Relaxed point defects in Cu3In2GaSe6 (C2)

Each is one defect in a periodic cell, named by the atoms that it adds and removes. Nearby atoms may have rearranged, and its site needn't be the most stable one. Unless it was free, the lattice is the bulk crystal's, which may come from another functional.

V in place of one Cu atom (Cu17Ga6In12Se36V, charge +4, atomic moments summing to 1.8 μB), relaxed in r2SCAN:
72
Lattice="0 11.4922 0 4.0352 0 -12.1763 -12.1607 5.7461 0.0171" pbc="T T T"
Se 2.138 1.492 -12.154
In -4.08 5.75 -12.155
Se -1.921 7.227 -12.138
Se -5.942 12.978 -12.143
Se -0.053 4.223 -10.309
Cu 2.009 8.633 -10.278
Se -4.074 9.967 -10.296
Se -8.148 15.727 -10.287
Cu -2.053 2.862 -10.239
Cu -6.08 8.622 -10.224
Ga -6.1 14.415 -10.186
Ga 1.943 2.818 -10.129
Ga -2.025 8.613 -10.135
Se -8.124 9.965 -10.076
Se -4.047 4.218 -10.017
Se 0.01 9.967 -10.036
Se -5.955 7.198 -8.288
Se 2.09 7.238 -8.273
Se -1.904 12.954 -8.283
In -8.106 5.743 -8.155
In -0.085 5.693 -8.164
Cu -4.039 5.754 -8.167
In -3.986 11.427 -8.151
Cu -0.002 11.49 -8.165
Se 1.888 1.493 -8.089
Se -2.16 7.263 -8.09
V -8.121 11.5 -8.132
Se -6.154 13.013 -8.098
Se -4.177 4.34 -6.22
Se -0.142 10.088 -6.22
Cu 1.975 2.844 -6.088
In -2.033 2.862 -6.077
In -6.013 8.552 -6.076
Cu -2.036 8.606 -6.07
Se -8.221 10.061 -6.136
In -10.133 14.429 -5.998
Cu -6.075 14.374 -6.049
Se 0.105 4.353 -5.947
Se -3.931 10.09 -5.924
Se -7.974 15.853 -5.935
Se -1.916 7.24 -4.081
Se -10.018 7.252 -4.065
Se -5.956 13.006 -4.057
In -4.064 5.74 -4.015
Cu -0.037 5.748 -3.993
Cu -8.126 5.758 -3.984
Cu -4.067 11.509 -3.99
In -0.011 11.501 -4.019
Se -6.214 7.203 -3.871
In -8.112 11.561 -3.919
Se -10.293 12.955 -3.861
Se -2.161 12.956 -3.884
Se -8.13 4.241 -2.117
Se -0.027 4.218 -2.136
Ga -2.025 8.629 -2.068
Se -4.077 9.978 -2.139
Ga -10.131 8.617 -2.038
Ga -6.082 14.38 -2.024
Cu -2.037 2.886 -1.939
Se -4.044 4.225 -1.882
Cu -6.059 8.628 -1.923
Se -8.086 9.954 -1.874
Se 0.007 9.98 -1.887
Cu -10.133 14.395 -1.924
In 0.006 5.81 -0.083
Se -2.173 7.234 -0.058
Cu -4.067 5.734 -0.016
Se -10.272 7.241 -0.024
Cu -8.08 11.469 -0.009
In -4.049 11.479 0
Cu -0.006 11.492 -0.011
Se -6.2 12.97 -0.034

V in place of one Cu atom (Cu17Ga6In12Se36V, charge +2, atomic moments summing to 1.8 μB), relaxed in r2SCAN:
72
Lattice="0 11.4922 0 4.0352 0 -12.1763 -12.1607 5.7461 0.0171" pbc="T T T"
Se 2.141 1.492 -12.137
Se -1.913 7.222 -12.136
Se -5.933 12.981 -12.147
Cu -2.068 2.87 -10.253
Se -0.046 4.218 -10.306
Cu 2.006 8.635 -10.282
Se -4.064 9.965 -10.292
Se -8.146 15.726 -10.282
Cu -6.078 8.627 -10.233
Ga -6.103 14.415 -10.194
Ga 1.936 2.819 -10.118
Ga -2.026 8.604 -10.137
Se -8.124 9.971 -10.064
Se -4.06 4.231 -10.03
Se 0.008 9.966 -10.03
Se -5.961 7.203 -8.294
Se 2.074 7.242 -8.271
Se -1.915 12.964 -8.288
In -0.101 5.683 -8.163
Cu -4.036 5.758 -8.168
Cu -0.01 11.502 -8.173
Se 1.893 1.493 -8.083
In -8.111 5.744 -8.149
Se -2.16 7.268 -8.09
In -3.986 11.429 -8.15
V -8.14 11.506 -8.123
Se -6.168 13.007 -8.108
Se -4.182 4.341 -6.22
Se -0.137 10.096 -6.221
In -2.049 2.858 -6.075
Cu 1.984 2.858 -6.086
In -6.002 8.554 -6.082
Cu -2.037 8.613 -6.072
Se -8.213 10.063 -6.133
Cu -6.082 14.358 -6.063
In -10.14 14.436 -5.989
Se 0.095 4.349 -5.947
Se -3.934 10.103 -5.927
Se -7.978 15.853 -5.942
Se -1.926 7.244 -4.077
Se -10.013 7.254 -4.065
Se -5.955 13.002 -4.062
In -4.068 5.734 -4.006
Cu -0.047 5.741 -3.988
Cu -8.12 5.754 -3.978
Cu -4.064 11.507 -3.976
In -0.011 11.501 -4.015
Se -6.217 7.21 -3.881
In -8.114 11.563 -3.907
Se -10.297 12.946 -3.872
Se -2.156 12.956 -3.885
Se -8.122 4.233 -2.117
Se -0.023 4.213 -2.13
Ga -2.025 8.629 -2.064
Se -4.064 9.974 -2.126
Ga -10.132 8.621 -2.041
Ga -6.079 14.373 -2.03
Cu -2.031 2.875 -1.938
Se -4.045 4.222 -1.883
Cu -6.05 8.617 -1.927
Se -8.084 9.953 -1.873
Se 0.011 9.978 -1.892
Cu -10.128 14.387 -1.936
In 0.02 5.808 -0.082
Se -2.156 7.229 -0.055
Cu -4.052 5.736 -0.012
In -8.11 5.755 0.01
Se -10.27 7.243 -0.028
Cu -8.075 11.471 -0.002
In -4.04 11.479 0.003
Cu -0.005 11.487 -0.014
Se -6.19 12.967 -0.038

V in place of one Cu atom (Cu17Ga6In12Se36V, atomic moments summing to 3.2 μB), relaxed in r2SCAN:
72
Lattice="0 11.4922 0 4.0352 0 -12.1763 -12.1607 5.7461 0.0171" pbc="T T T"
Cu -0.025 5.736 -12.167
Se -6.234 7.208 -12.131
Se -1.92 7.231 -12.122
Se -5.957 12.977 -12.122
Cu -2.047 2.881 -10.259
Se -0.027 4.223 -10.29
Se -4.079 9.973 -10.279
Se -8.133 15.703 -10.277
Ga 2.017 2.879 -10.193
Cu -6.098 8.64 -10.2
Cu 1.991 8.634 -10.248
Ga -2.047 8.618 -10.118
Se -0.012 9.979 -10.054
Ga -6.082 14.371 -10.123
Se -4.047 4.235 -10.034
Se -8.105 9.983 -10.04
Se -5.974 7.212 -8.26
Se 2.132 7.225 -8.289
Se -1.923 12.961 -8.297
Se 1.88 1.463 -8.191
In -8.102 5.724 -8.165
Cu -4.053 5.769 -8.176
In -0.011 5.759 -8.178
In -4.066 11.494 -8.159
Cu -0.038 11.481 -8.178
Cu -8.099 11.554 -8.229
Se -2.159 7.255 -8.092
Se -6.197 13.021 -8.095
Se -4.179 4.37 -6.219
Se -0.132 10.093 -6.217
Se -8.163 10.188 -6.237
In -2.057 2.867 -6.099
In -6.06 8.625 -6.072
Cu -2.042 8.613 -6.084
In 2.015 8.623 -6.086
Cu -6.076 14.374 -6.079
Se 0.099 4.354 -5.968
V -10.062 8.536 -6.012
Se -3.938 10.11 -5.95
Se -7.999 15.847 -5.948
Se -1.915 7.239 -4.082
Se -5.942 13.024 -4.073
Cu -8.097 5.743 -3.988
In -4.068 5.748 -4.01
Cu -0.011 5.75 -3.993
In -0.072 11.433 -3.98
In -8.093 11.528 -3.973
Cu -4.072 11.504 -3.989
Se -10.062 7.164 -3.903
Se -6.214 7.221 -3.877
Se -10.268 12.959 -3.88
Se -2.167 12.965 -3.899
Se -8.119 4.224 -2.116
Se -0.013 4.237 -2.117
Se -4.073 9.96 -2.139
Cu -2.023 2.897 -1.957
Ga -2.045 8.588 -2.043
Ga -6.068 14.375 -2.048
Se -4.041 4.241 -1.88
Ga -10.147 8.624 -1.929
Cu -6.08 8.624 -1.91
Se -0.008 9.923 -1.858
Se -8.103 9.966 -1.869
Cu -10.12 14.363 -1.92
Se -1.896 1.476 -0.008
In -8.104 5.745 0.012
Se -2.165 7.225 -0.029
In -12.158 11.514 0.018
Cu -8.09 11.483 0.01
In -4.051 11.485 -0.015
Cu -0.003 11.463 -0.002
Se -6.197 12.98 -0.05

V in place of one Cu atom (Cu17Ga6In12Se36V, charge +1, atomic moments summing to 2.6 μB), relaxed in r2SCAN:
72
Lattice="0 11.4922 0 4.0352 0 -12.1763 -12.1607 5.7461 0.0171" pbc="T T T"
In -4.063 5.74 -12.151
In -8.124 11.53 -12.156
Cu -4.051 11.491 -12.152
Se -6.226 7.218 -12.149
Se -1.92 7.233 -12.119
Se -5.954 12.979 -12.12
Cu -2.058 2.881 -10.254
Ga 2.019 2.914 -10.275
Se -0.036 4.223 -10.303
Se -4.074 9.972 -10.273
Se -8.132 15.691 -10.288
Cu -6.095 8.641 -10.214
Cu 1.99 8.63 -10.236
Ga -2.044 8.617 -10.115
Ga -6.09 14.352 -10.113
Se -4.059 4.227 -10.021
Se -8.106 9.986 -10.043
Se -0.011 9.98 -10.045
Se 1.916 1.421 -8.325
Se -5.955 7.218 -8.269
Se 2.145 7.214 -8.282
Se -1.929 12.963 -8.293
In -8.043 5.69 -8.173
Cu -4.044 5.762 -8.169
In -0.003 5.765 -8.194
Cu -8.113 11.494 -8.168
In -4.07 11.488 -8.152
Cu -0.046 11.487 -8.168
Se -2.15 7.252 -8.083
Se -6.216 12.987 -8.08
Se -4.178 4.363 -6.207
Se -8.214 10.108 -6.164
Se -0.127 10.097 -6.211
V 2.011 2.714 -6.139
In -2.078 2.855 -6.097
In -6.052 8.599 -6.066
Cu -2.046 8.621 -6.083
In -10.14 14.367 -6.071
Cu -6.078 14.364 -6.078
Se 0.083 4.365 -5.953
Se -3.952 10.108 -5.945
Se -7.997 15.851 -5.938
Se -1.913 7.252 -4.078
Se -5.965 12.999 -4.074
In -4.056 5.749 -4
Cu -8.119 5.766 -3.99
Cu -0.013 5.77 -3.976
Cu -4.07 11.507 -3.988
In -0.057 11.458 -3.99
Se -10.048 7.243 -3.895
Se -6.205 7.213 -3.873
In -8.116 11.526 -3.943
Se -10.266 12.97 -3.872
Se -2.164 12.964 -3.899
Se -8.121 4.243 -2.12
Se -0.023 4.247 -2.113
Se -4.065 9.971 -2.134
Ga -6.081 14.373 -2.053
Cu -2.026 2.896 -1.96
Ga -2.027 8.616 -2.048
Se -4.048 4.232 -1.879
Cu -6.058 8.621 -1.915
Ga -10.14 8.68 -1.902
Se 0.019 9.958 -1.875
Cu -10.11 14.376 -1.912
Se -8.075 9.975 -1.846
Se -1.894 1.464 -0.031
Cu -4.055 5.749 0
Se -2.16 7.243 -0.036
In -4.062 11.487 -0.006
Se -6.2 12.989 -0.046
Cu -12.154 17.213 0.018

V in place of one Cu atom (Cu17Ga6In12Se36V, charge -2, atomic moments summing to 3.1 μB), relaxed in r2SCAN:
72
Lattice="0 11.4922 0 4.0352 0 -12.1763 -12.1607 5.7461 0.0171" pbc="T T T"
In -4.056 5.775 -12.16
Cu -4.05 11.459 -12.159
Se 2.103 1.543 -12.121
Se -1.885 7.262 -12.147
In -8.126 11.49 -12.146
In -0.058 11.509 -12.148
Se -5.952 12.953 -12.12
Se -0.078 4.265 -10.266
Cu 1.932 8.571 -10.26
Se -4.089 9.946 -10.284
Cu -2.083 2.905 -10.228
Cu -6.133 8.628 -10.219
Se -8.186 15.621 -10.199
Ga 1.955 2.912 -10.1
Ga -2.039 8.614 -10.125
Ga -6.093 14.328 -10.107
Se -4.091 4.235 -10.029
Se -8.131 9.972 -10.013
Se -0.012 9.97 -10.019
Se -5.984 7.203 -8.27
Se 2.132 7.194 -8.273
Se -1.916 12.96 -8.282
Cu -4.07 5.753 -8.163
Cu -8.102 11.504 -8.155
In -4.054 11.476 -8.154
Cu 0.003 11.515 -8.172
Se 1.885 1.514 -8.093
In -8.14 5.729 -8.104
In -0.034 5.767 -8.136
Se -2.189 7.254 -8.102
Se -6.204 12.976 -8.069
Se -4.184 4.343 -6.213
Se -8.226 10.097 -6.203
Se -0.134 10.077 -6.244
In -2.035 2.871 -6.079
Cu -10.129 8.614 -6.076
In -6.08 8.623 -6.075
Cu -2.047 8.604 -6.098
In 2.014 8.613 -6.084
Cu -6.083 14.346 -6.074
Se 0.116 4.338 -5.959
Se -3.937 10.097 -5.939
Se -7.991 15.812 -5.903
Se -1.911 7.235 -4.106
Se -10.011 7.264 -4.072
Se -5.94 13.005 -4.069
In -4.062 5.74 -4.008
Cu -0.029 5.737 -4.015
Cu -8.129 5.765 -3.992
In -8.088 11.516 -4.02
Cu -4.06 11.501 -3.99
In 0.011 11.481 -4.044
Se -6.209 7.209 -3.883
Se -10.264 12.925 -3.888
Se -2.143 12.945 -3.89
Se -0.019 4.245 -2.136
Se -8.112 4.252 -2.125
Ga -2.023 8.595 -2.064
Ga -10.106 8.679 -2.072
Se -4.042 10 -2.12
Cu -2.001 2.885 -1.952
Se 0.095 9.885 -1.96
Ga -6.095 14.371 -2.039
Se -4.043 4.207 -1.889
Cu -6.034 8.649 -1.945
Se -8.049 10.005 -1.901
Cu -10.031 14.314 -1.926
Se -2.168 7.203 -0.053
Se -10.249 7.293 -0.062
Cu -4.066 5.717 -0.012
V 0.001 11.428 0.001
Se -6.247 13.011 -0.022

V in place of one Cu atom (Cu17Ga6In12Se36V, charge -4), loosely relaxed in r2SCAN:
72
Lattice="0 11.4922 0 4.0352 0 -12.1763 -12.1607 5.7461 0.0171" pbc="T T T"
Cu -0.181 5.631 -12.055
In -4 5.698 -12.119
Se 1.766 7.037 -12.131
Se -1.939 7.279 -12.095
In -8.105 11.496 -12.077
Cu -4.181 11.495 -12.094
In 0.168 11.88 -11.853
Se -6.029 13.034 -11.873
Se -8.473 15.83 -10.984
Ga 1.876 2.456 -10.372
Cu -2.147 2.898 -10.265
Cu 1.87 8.615 -10.303
Se -0.086 4.158 -10.196
Cu -6.203 8.64 -10.233
Se -4.127 9.939 -10.243
Se -4.123 4.271 -9.98
Ga -2.071 8.625 -10.038
Se -8.235 9.9 -10.049
Se -0.094 9.94 -9.902
Ga -6.424 14.678 -9.858
In -7.873 5.272 -8.34
Se -5.995 7.218 -8.284
Se -1.879 12.887 -8.344
Se 2.121 1.275 -8.155
Cu -4.041 5.841 -8.156
In 0.036 5.838 -8.238
Se 2.183 7.329 -8.224
Cu -8.118 11.493 -8.242
In -4.067 11.471 -8.11
Se -2.14 7.3 -7.984
Cu 0.109 11.453 -7.98
Se -6.204 12.943 -8.027
Cu 2.072 2.854 -6.364
In -2.022 2.928 -6.257
Se -4.235 4.327 -6.261
Se -8.187 10.116 -6.257
Se 0.16 4.354 -6.067
In -6.08 8.589 -6.107
Cu -1.926 8.724 -5.984
In 1.935 8.773 -5.991
Cu -6.131 14.282 -6.026
Se -3.943 10.081 -5.884
Se -0.111 10.31 -5.87
Se -7.987 15.802 -5.79
Se -9.873 7.466 -4.216
Cu -0.006 5.769 -4.115
Se -1.986 7.156 -4.09
In -8.074 11.482 -4.052
Se -2.22 13.057 -4.095
In -4.096 5.668 -4.041
Cu -8.139 5.842 -3.963
Se -5.92 12.95 -4.01
Se -6.166 7.242 -3.853
Cu -4.002 11.419 -3.869
Se -10.209 12.914 -3.881
In 0.086 11.9 -3.392
Cu -2.048 3.13 -2.281
Se 0.057 4.35 -2.172
Se -0.067 9.438 -2.158
Se -8.192 4.255 -2.117
Ga -10.047 8.707 -2.145
Ga -2.195 8.42 -1.95
Ga -6.186 14.332 -2.017
Se -4.146 4.226 -1.853
Cu -6.004 8.713 -1.908
Se -4.002 10.035 -1.911
Se -8.043 10.06 -1.849
Cu -10.055 14.204 -1.789
V 0.158 11.447 -0.677
Se -1.407 1.538 -0.562
Se -10.148 7.266 -0.112
Se -6.369 13.012 -0.048

V in place of one Cu atom (Cu17Ga6In12Se36V, charge -3, atomic moments summing to 2.5 μB), relaxed in r2SCAN:
72
Lattice="0 11.4922 0 4.0352 0 -12.1763 -12.1607 5.7461 0.0171" pbc="T T T"
Cu -0.127 5.666 -12.126
Se 1.765 7.12 -12.14
Se -1.932 7.26 -12.127
Cu -3.959 11.41 -12.144
In -0.031 11.499 -12.105
Se -5.88 12.857 -12.062
Se -8.124 15.739 -10.392
Cu -2.107 2.88 -10.253
Cu 1.994 8.64 -10.272
Se -4.055 9.937 -10.263
Ga 2.003 2.855 -10.151
Se -0.065 4.193 -10.245
Cu -6.132 8.674 -10.216
Ga -6.084 14.366 -10.162
Ga -2.007 8.612 -10.093
Se -4.068 4.265 -10.03
Se -8.145 10.002 -10.035
Se 0.001 9.978 -9.916
Se -5.992 7.208 -8.303
Se -1.902 12.925 -8.32
In -8.127 5.702 -8.184
Cu -4.028 5.826 -8.18
In 0.018 5.799 -8.182
Se 2.134 7.307 -8.226
Cu -8.134 11.57 -8.202
Se 1.891 1.47 -8.139
In -4.072 11.495 -8.146
Se -6.222 13.027 -8.121
Se -2.13 7.303 -8.04
Cu -0.011 11.43 -7.944
Se -4.217 4.363 -6.273
Se -8.176 10.115 -6.286
In -2.049 2.897 -6.173
Cu 2.051 2.925 -6.238
In -6.064 8.597 -6.092
Cu -6.109 14.355 -6.098
Se 0.115 4.35 -6.025
Cu -1.903 8.731 -6.048
In 1.876 8.769 -6.027
Se -3.934 10.078 -5.952
Se -8.011 15.832 -5.958
Se -0.128 10.329 -5.815
Se -9.936 7.396 -4.193
Cu -0.056 5.719 -4.052
Se -1.962 7.175 -4.145
In -8.086 11.483 -4.083
Se -5.97 12.993 -4.103
In -4.085 5.696 -4.05
Cu -8.167 5.796 -4.048
Cu -4.093 11.463 -3.999
Se -10.245 12.862 -3.963
Se -2.306 13.06 -4.021
Se -6.202 7.193 -3.892
In -0.016 11.921 -3.184
Se -0.017 4.25 -2.165
Se -8.173 4.258 -2.183
Ga -10.069 8.688 -2.156
Se -4.025 9.982 -2.11
Ga -6.147 14.377 -2.084
Cu -2.076 2.933 -2.034
Ga -2.124 8.422 -2.034
Cu -6.023 8.637 -1.953
Se -4.114 4.236 -1.888
Se 0.05 9.322 -1.888
Se -8.032 10.012 -1.923
Cu -9.901 14.103 -1.935
V 0.068 11.402 -0.449
Se -10.228 7.363 -0.065
Se -6.236 13.031 -0.065
Se -1.864 1.541 -0.032
In -8.133 5.765 -0.016
In -0.023 5.778 -0.029

V in place of one Cu atom (Cu17Ga6In12Se36V, charge -1, atomic moments summing to 3.8 μB), loosely relaxed in r2SCAN:
72
Lattice="0 11.4922 0 4.0352 0 -12.1763 -12.1607 5.7461 0.0171" pbc="T T T"
Se 2.076 1.57 -12.157
Cu -0.064 5.707 -12.153
Cu -4.005 11.436 -12.154
Se -1.912 7.256 -12.13
In -0.058 11.491 -12.133
Se -5.924 12.893 -12.086
Se -8.138 15.772 -10.382
Cu 2.006 8.656 -10.274
Se -4.073 9.953 -10.266
Cu -2.087 2.893 -10.232
Se -0.067 4.238 -10.25
Cu -6.126 8.657 -10.207
Ga -6.109 14.375 -10.156
Ga 1.978 2.897 -10.101
Ga -2.03 8.62 -10.104
Se -4.075 4.255 -10.046
Se -8.136 9.99 -10.018
Se -0.004 9.99 -9.975
Se -5.975 7.202 -8.289
Se 2.13 7.283 -8.262
Se -1.923 12.943 -8.298
In -8.129 5.734 -8.187
Cu -4.029 5.787 -8.18
In 0 5.792 -8.156
Cu -8.136 11.543 -8.168
In -4.083 11.501 -8.151
Se 1.883 1.487 -8.108
Se -2.146 7.29 -8.062
Se -6.23 13.02 -8.113
Cu -0.018 11.469 -8.047
Se -4.204 4.342 -6.257
Se -8.214 10.089 -6.246
In -2.045 2.881 -6.125
Cu 2.022 2.884 -6.143
In -6.077 8.61 -6.097
Cu -1.973 8.682 -6.06
In 1.945 8.708 -6.058
Cu -6.109 14.356 -6.096
Se 0.107 4.345 -5.994
Se -3.947 10.096 -5.952
Se -0.132 10.241 -5.977
Se -8.008 15.847 -5.97
In -4.086 5.709 -4.05
Se -1.947 7.189 -4.132
Se -9.973 7.313 -4.106
In -8.083 11.481 -4.054
Se -5.967 13.006 -4.085
Cu -0.036 5.732 -4.036
Cu -8.126 5.774 -4.03
Cu -4.089 11.486 -3.997
Se -6.201 7.212 -3.897
Se -10.243 12.887 -3.946
Se -2.236 13.012 -3.935
In -0.009 11.649 -3.593
Se -8.125 4.245 -2.155
Se -0.011 4.243 -2.15
Ga -2.097 8.48 -2.06
Ga -10.091 8.676 -2.098
Se -4.043 9.987 -2.111
Ga -6.098 14.373 -2.056
Cu -2.04 2.927 -1.987
Se 0.092 9.522 -1.974
Se -4.078 4.245 -1.889
Cu -6.038 8.631 -1.943
Se -8.052 9.996 -1.903
Cu -9.91 14.156 -1.934
V -0.009 11.49 -0.405
Se -10.206 7.318 -0.052
In -0.008 5.743 -0.006
In -8.09 5.757 -0.009
Se -2.199 7.17 0.001
Se -6.23 13.016 -0.038
